Relaxed surfaces of Pb4AsP3 (P-1)

Miller indices refer to the conventional cell with roughly a = 9.1 Å, b = 9.1 Å, c = 6.5 Å, alpha = 90.0°, beta = 90.0°, gamma = 120.0°. A slab's termination, or an adsorbate's site, needn't be the most stable one. Unless it was free, the lattice is the bulk crystal's, which may come from another functional.

A (001) slab (4 As, 12 P and 16 Pb atoms), relaxed in r2SCAN+rVV10:
32
Lattice="9.1862 0 0 4.5536 7.9488 0 0 0 24.6654" pbc="T T F"
Pb 6.851 1.251 7.209
Pb 4.406 5.302 7.222
Pb 9.167 5.357 7.215
Pb 2.279 1.235 7.263
P 13.694 7.918 8.019
As 7.819 3.399 8.705
P 11.387 4.989 8.778
P 8.205 7.387 8.791
P 5.439 0.51 9.431
P 2.256 2.908 9.435
As 5.829 4.495 9.489
P 13.694 7.934 10.187
Pb 4.484 2.555 11.01
Pb 9.239 2.593 10.99
Pb 6.77 6.631 11.007
Pb 11.382 6.67 10.954
Pb 2.213 1.217 13.711
Pb 6.826 1.256 13.659
Pb 4.357 5.295 13.676
Pb 9.112 5.333 13.655
P 13.642 7.902 14.478
As 7.767 3.393 15.176
P 11.339 4.979 15.231
P 8.157 7.377 15.234
P 5.391 0.5 15.874
P 2.209 2.898 15.888
As 5.777 4.488 15.96
P 13.641 7.918 16.647
Pb 9.19 2.585 17.443
Pb 11.316 6.652 17.402
Pb 4.429 2.53 17.45
Pb 6.744 6.636 17.457
